Relaxed structures from a DFT study of SiF3CH3 adsorbed on Ni/Si-terminated NiSi(111)

They can include metastable forms and reference structures, such as a clean host or a free molecule. Learned potentials proposed many of the starting structures, and made any amorphous part.

A slab (CF3H3Ni42Si49), relaxed in rev-vdW-DF2 with the first 51 atoms held:
98
Lattice="12.2077 0 0 -3.6401 9.4845 0 0 0 27.5" pbc="T T F"
Si 10.925 0.632 6
Si 5.643 3.794 6
Si 0.36 6.955 6
Ni 10.224 2.833 6.214
Ni 4.942 5.995 6.214
Ni -0.341 9.156 6.214
Si 5.426 0.475 6.349
Si 0.144 3.637 6.349
Si 7.069 6.798 6.349
Si 1.746 1.488 6.425
Si 8.671 4.65 6.425
Si 3.389 7.811 6.425
Ni 3.874 2.291 6.56
Ni -1.409 5.453 6.56
Ni 5.516 8.614 6.56
Si 8.455 1.331 6.774
Si 3.172 4.492 6.774
Si -2.11 7.654 6.774
Ni 6.365 2.25 7.511
Ni 1.083 5.412 7.511
Ni 8.008 8.573 7.511
Ni -0.119 1.743 7.78
Ni 6.806 4.905 7.78
Ni 1.523 8.066 7.78
Si 9.998 2.662 8.517
Si 4.716 5.824 8.517
Si -0.567 8.985 8.517
Ni 2.372 1.702 8.731
Ni 9.297 4.863 8.731
Ni 4.015 8.025 8.731
Si 6.102 0.357 8.942
Si 4.499 2.505 8.866
Si 0.82 3.518 8.942
Si -0.783 5.667 8.866
Si 7.745 6.68 8.942
Si 6.142 8.828 8.866
Ni 8.229 1.16 9.077
Ni 2.947 4.321 9.077
Ni -2.336 7.483 9.077
Si 0.603 0.2 9.291
Si 7.528 3.361 9.291
Si 2.246 6.522 9.291
Ni 10.721 1.119 10.028
Ni 5.438 4.28 10.028
Ni 0.156 7.441 10.028
Ni 4.236 0.612 10.296
Ni -1.046 3.773 10.296
Ni 5.879 6.934 10.296
Si 2.147 1.531 11.033
Si 9.072 4.692 11.033
Si 3.789 7.854 11.033
Ni 6.723 0.556 11.228
Ni 1.442 3.716 11.223
Ni 8.366 6.878 11.228
Si 8.86 1.342 11.413
Si 3.578 4.505 11.413
Si -1.704 7.665 11.415
Si 5.171 2.367 11.487
Si -0.112 5.526 11.491
Si 6.814 8.687 11.49
Ni 0.38 0.004 11.572
Ni 7.307 3.166 11.573
Ni 2.024 6.327 11.573
Si -0.317 2.225 11.791
Si 6.606 5.386 11.795
Si 1.325 8.547 11.793
Ni 9.765 3.137 12.541
Ni 4.48 6.299 12.545
Ni -0.805 9.462 12.549
Ni 3.284 2.617 12.856
Ni -1.999 5.777 12.858
Ni 4.929 8.938 12.858
Si 6.56 0.287 13.636
Si 1.272 3.458 13.632
Si 8.194 6.616 13.633
Ni 5.723 2.528 13.717
Ni 0.433 5.69 13.72
Ni 7.358 8.851 13.721
Si 0.924 0.04 13.931
Si 7.858 3.209 13.936
Si 2.568 6.357 13.938
Si 9.495 1.247 14.029
Ni -0.501 1.866 13.984
Si 4.211 4.404 14.032
Ni 6.422 5.028 13.988
Si -1.071 7.566 14.034
Ni 1.141 8.186 13.985
Si 4.21 0.908 14.211
Si -1.087 4.069 14.237
Si 5.838 7.231 14.238
F 2.119 3.427 16.844
F 2.288 0.875 16.94
H -0.614 1.938 16.982
Si 1.705 2.149 17.706
C -0.106 2.033 17.954
H -0.486 2.934 18.456
H -0.358 1.157 18.568
F 2.496 2.252 19.083

A slab (CF3H3Ni42Si49), relaxed in rev-vdW-DF2 with the first 51 atoms held:
98
Lattice="12.2077 0 0 -3.6401 9.4845 0 0 0 27.5" pbc="T T F"
Si 10.925 0.632 6
Si 5.643 3.794 6
Si 0.36 6.955 6
Ni 10.224 2.833 6.214
Ni 4.942 5.995 6.214
Ni -0.341 9.156 6.214
Si 5.426 0.475 6.349
Si 0.144 3.637 6.349
Si 7.069 6.798 6.349
Si 1.746 1.488 6.425
Si 8.671 4.65 6.425
Si 3.389 7.811 6.425
Ni 3.874 2.291 6.56
Ni -1.409 5.453 6.56
Ni 5.516 8.614 6.56
Si 8.455 1.331 6.774
Si 3.172 4.492 6.774
Si -2.11 7.654 6.774
Ni 6.365 2.25 7.511
Ni 1.083 5.412 7.511
Ni 8.008 8.573 7.511
Ni -0.119 1.743 7.78
Ni 6.806 4.905 7.78
Ni 1.523 8.066 7.78
Si 9.998 2.662 8.517
Si 4.716 5.824 8.517
Si -0.567 8.985 8.517
Ni 2.372 1.702 8.731
Ni 9.297 4.863 8.731
Ni 4.015 8.025 8.731
Si 6.102 0.357 8.942
Si 4.499 2.505 8.866
Si 0.82 3.518 8.942
Si -0.783 5.667 8.866
Si 7.745 6.68 8.942
Si 6.142 8.828 8.866
Ni 8.229 1.16 9.077
Ni 2.947 4.321 9.077
Ni -2.336 7.483 9.077
Si 0.603 0.2 9.291
Si 7.528 3.361 9.291
Si 2.246 6.522 9.291
Ni 10.721 1.119 10.028
Ni 5.438 4.28 10.028
Ni 0.156 7.441 10.028
Ni 4.236 0.612 10.296
Ni -1.046 3.773 10.296
Ni 5.879 6.934 10.296
Si 2.147 1.531 11.033
Si 9.072 4.692 11.033
Si 3.789 7.854 11.033
Ni 6.723 0.556 11.229
Ni 1.442 3.716 11.223
Ni 8.366 6.877 11.228
Si 8.86 1.342 11.413
Si 3.578 4.505 11.413
Si -1.704 7.665 11.415
Si 5.171 2.368 11.487
Si -0.112 5.526 11.491
Si 6.814 8.687 11.49
Ni 0.38 0.004 11.572
Ni 7.307 3.166 11.573
Ni 2.024 6.326 11.573
Si -0.317 2.225 11.791
Si 6.606 5.386 11.795
Si 1.326 8.546 11.792
Ni 9.765 3.137 12.541
Ni 4.48 6.299 12.545
Ni -0.805 9.461 12.549
Ni 3.284 2.617 12.857
Ni -1.999 5.777 12.858
Ni 4.929 8.937 12.858
Si 6.56 0.286 13.636
Si 1.272 3.458 13.632
Si 8.195 6.616 13.633
Ni 5.723 2.527 13.716
Ni 0.433 5.689 13.72
Ni 7.358 8.85 13.721
Si 0.925 0.039 13.931
Si 7.858 3.209 13.936
Si 2.568 6.357 13.938
Si 9.495 1.246 14.029
Ni -0.5 1.865 13.984
Si 4.211 4.404 14.033
Ni 6.423 5.027 13.988
Si -1.071 7.565 14.034
Ni 1.142 8.186 13.984
Si 4.21 0.908 14.21
Si -1.087 4.069 14.238
Si 5.839 7.231 14.238
F 2.328 0.872 16.932
F 2.058 3.415 16.857
H -0.615 1.821 16.966
Si 1.69 2.115 17.706
C -0.116 1.923 17.942
H -0.334 1.028 18.541
H -0.535 2.799 18.456
F 2.469 2.238 19.088

A slab (CF3H3Ni42Si49), relaxed in rev-vdW-DF2 with the first 51 atoms held:
98
Lattice="12.2077 0 0 -3.6401 9.4845 0 0 0 27.5" pbc="T T F"
Si 10.925 0.632 6
Si 5.643 3.794 6
Si 0.36 6.955 6
Ni 10.224 2.833 6.214
Ni 4.942 5.995 6.214
Ni -0.341 9.156 6.214
Si 5.426 0.475 6.349
Si 0.144 3.637 6.349
Si 7.069 6.798 6.349
Si 1.746 1.488 6.425
Si 8.671 4.65 6.425
Si 3.389 7.811 6.425
Ni 3.874 2.291 6.56
Ni -1.409 5.453 6.56
Ni 5.516 8.614 6.56
Si 8.455 1.331 6.774
Si 3.172 4.492 6.774
Si -2.11 7.654 6.774
Ni 6.365 2.25 7.511
Ni 1.083 5.412 7.511
Ni 8.008 8.573 7.511
Ni -0.119 1.743 7.78
Ni 6.806 4.905 7.78
Ni 1.523 8.066 7.78
Si 9.998 2.662 8.517
Si 4.716 5.824 8.517
Si -0.567 8.985 8.517
Ni 2.372 1.702 8.731
Ni 9.297 4.863 8.731
Ni 4.015 8.025 8.731
Si 6.102 0.357 8.942
Si 4.499 2.505 8.866
Si 0.82 3.518 8.942
Si -0.783 5.667 8.866
Si 7.745 6.68 8.942
Si 6.142 8.828 8.866
Ni 8.229 1.16 9.077
Ni 2.947 4.321 9.077
Ni -2.336 7.483 9.077
Si 0.603 0.2 9.291
Si 7.528 3.361 9.291
Si 2.246 6.522 9.291
Ni 10.721 1.119 10.028
Ni 5.438 4.28 10.028
Ni 0.156 7.441 10.028
Ni 4.236 0.612 10.296
Ni -1.046 3.773 10.296
Ni 5.879 6.934 10.296
Si 2.147 1.531 11.033
Si 9.072 4.692 11.033
Si 3.789 7.854 11.033
Ni 6.724 0.554 11.228
Ni 1.44 3.717 11.229
Ni 8.367 6.878 11.224
Si 8.861 1.342 11.415
Si 3.578 4.503 11.413
Si -1.705 7.667 11.413
Si 5.171 2.364 11.49
Si -0.112 5.529 11.487
Si 6.813 8.687 11.491
Ni 0.381 0.003 11.573
Ni 7.305 3.165 11.572
Ni 2.024 6.327 11.573
Si -0.317 2.223 11.793
Si 6.609 5.386 11.791
Si 1.323 8.547 11.795
Ni 9.76 3.138 12.548
Ni 4.483 6.299 12.541
Ni -0.802 9.461 12.545
Ni 3.287 2.615 12.858
Ni -1.998 5.779 12.857
Ni 4.926 8.938 12.858
Si 6.552 0.293 13.633
Si 1.277 3.447 13.636
Si 8.197 6.619 13.632
Ni 5.716 2.527 13.72
Ni 0.441 5.689 13.716
Ni 7.358 8.851 13.719
Si 0.926 0.034 13.938
Si 7.85 3.201 13.931
Si 2.576 6.37 13.935
Si 9.495 1.242 14.034
Ni -0.501 1.863 13.985
Si 4.214 4.408 14.029
Ni 6.425 5.027 13.983
Si -1.071 7.565 14.033
Ni 1.14 8.189 13.988
Si 4.196 0.908 14.237
Si -1.073 4.069 14.209
Si 5.839 7.23 14.237
F 9.256 4.052 16.934
F 8.991 6.596 16.859
H 6.314 5.01 16.981
Si 8.624 5.297 17.71
C 6.819 5.108 17.954
H 6.405 5.983 18.474
H 6.602 4.211 18.551
F 9.409 5.419 19.089

A slab (CF3H3Ni42Si49), relaxed in rev-vdW-DF2 with the first 51 atoms held:
98
Lattice="12.2077 0 0 -3.6401 9.4845 0 0 0 27.5" pbc="T T F"
Si 10.925 0.632 6
Si 5.643 3.794 6
Si 0.36 6.955 6
Ni 10.224 2.833 6.214
Ni 4.942 5.995 6.214
Ni -0.341 9.156 6.214
Si 5.426 0.475 6.349
Si 0.144 3.637 6.349
Si 7.069 6.798 6.349
Si 1.746 1.488 6.425
Si 8.671 4.65 6.425
Si 3.389 7.811 6.425
Ni 3.874 2.291 6.56
Ni -1.409 5.453 6.56
Ni 5.516 8.614 6.56
Si 8.455 1.331 6.774
Si 3.172 4.492 6.774
Si -2.11 7.654 6.774
Ni 6.365 2.25 7.511
Ni 1.083 5.412 7.511
Ni 8.008 8.573 7.511
Ni -0.119 1.743 7.78
Ni 6.806 4.905 7.78
Ni 1.523 8.066 7.78
Si 9.998 2.662 8.517
Si 4.716 5.824 8.517
Si -0.567 8.985 8.517
Ni 2.372 1.702 8.731
Ni 9.297 4.863 8.731
Ni 4.015 8.025 8.731
Si 6.102 0.357 8.942
Si 4.499 2.505 8.866
Si 0.82 3.518 8.942
Si -0.783 5.667 8.866
Si 7.745 6.68 8.942
Si 6.142 8.828 8.866
Ni 8.229 1.16 9.077
Ni 2.947 4.321 9.077
Ni -2.336 7.483 9.077
Si 0.603 0.2 9.291
Si 7.528 3.361 9.291
Si 2.246 6.522 9.291
Ni 10.721 1.119 10.028
Ni 5.438 4.28 10.028
Ni 0.156 7.441 10.028
Ni 4.236 0.612 10.296
Ni -1.046 3.773 10.296
Ni 5.879 6.934 10.296
Si 2.147 1.531 11.033
Si 9.072 4.692 11.033
Si 3.789 7.854 11.033
Ni 6.725 0.555 11.222
Ni 1.442 3.716 11.227
Ni 8.365 6.879 11.229
Si 8.86 1.344 11.413
Si 3.58 4.505 11.416
Si -1.705 7.666 11.414
Si 5.171 2.364 11.491
Si -0.111 5.526 11.49
Si 6.814 8.69 11.487
Ni 0.382 0.004 11.573
Ni 7.306 3.166 11.573
Ni 2.023 6.325 11.569
Si -0.317 2.225 11.795
Si 6.607 5.385 11.793
Si 1.324 8.547 11.792
Ni 9.765 3.139 12.543
Ni -0.801 9.462 12.545
Ni 4.477 6.302 12.552
Ni 3.285 2.616 12.858
Ni -1.996 5.775 12.857
Ni 4.928 8.94 12.859
Si 6.548 0.291 13.617
Si 1.271 3.458 13.633
Si 8.203 6.611 13.637
Ni 5.719 2.529 13.72
Ni 0.432 5.69 13.721
Ni 7.366 8.851 13.717
Si 0.933 0.045 13.937
Si 7.855 3.205 13.934
Si 2.564 6.363 13.931
Si 9.499 1.247 14.028
Ni -0.498 1.867 13.988
Si 4.211 4.404 14.035
Ni 6.423 5.027 13.987
Si -1.07 7.567 14.031
Ni 1.139 8.191 13.983
Si 4.196 0.912 14.239
Si -1.086 4.069 14.238
Si 5.853 7.233 14.213
H 7.152 0.96 16.516
F 3.883 7.336 16.837
C 7.434 0.613 17.522
H 8.53 0.656 17.607
F 1.619 8.259 17.603
Si 3.19 8.392 17.818
H 7.001 1.307 18.256
F 3.504 7.9 19.298
